Relaxed crystal structures

Fe6RhGe (P4/mmm), relaxed in r2SCAN:
{"group": "P4/mmm", "cell": {"a": 4.151, "c": 5.827}, "sites": [["Fe", "1a", 0, 0, 0], ["Fe", "1d", 0.5, 0.5, 0.5], ["Fe", "4i", 0, 0.5, 0.2521], ["Rh", "1b", 0, 0, 0.5], ["Ge", "1c", 0.5, 0.5, 0]]}

CoRu6Si (P4/mmm), relaxed in r2SCAN:
{"group": "P4/mmm", "cell": {"a": 3.7, "c": 7.641}, "sites": [["Ru", "1a", 0, 0, 0], ["Ru", "1d", 0.5, 0.5, 0.5], ["Ru", "4i", 0, 0.5, 0.2543], ["Co", "1b", 0, 0, 0.5], ["Si", "1c", 0.5, 0.5, 0]]}

Fe6RhSi (P4/mmm), relaxed in r2SCAN:
{"group": "P4/mmm", "cell": {"a": 4.061, "c": 5.86}, "sites": [["Fe", "1a", 0, 0, 0], ["Fe", "1d", 0.5, 0.5, 0.5], ["Fe", "4i", 0, 0.5, 0.2464], ["Rh", "1b", 0, 0, 0.5], ["Si", "1c", 0.5, 0.5, 0]]}

Fe6IrSi (P4/mmm), relaxed in r2SCAN:
{"group": "P4/mmm", "cell": {"a": 4.093, "c": 5.772}, "sites": [["Fe", "1a", 0, 0, 0], ["Fe", "1d", 0.5, 0.5, 0.5], ["Fe", "4i", 0, 0.5, 0.2444], ["Ir", "1b", 0, 0, 0.5], ["Si", "1c", 0.5, 0.5, 0]]}
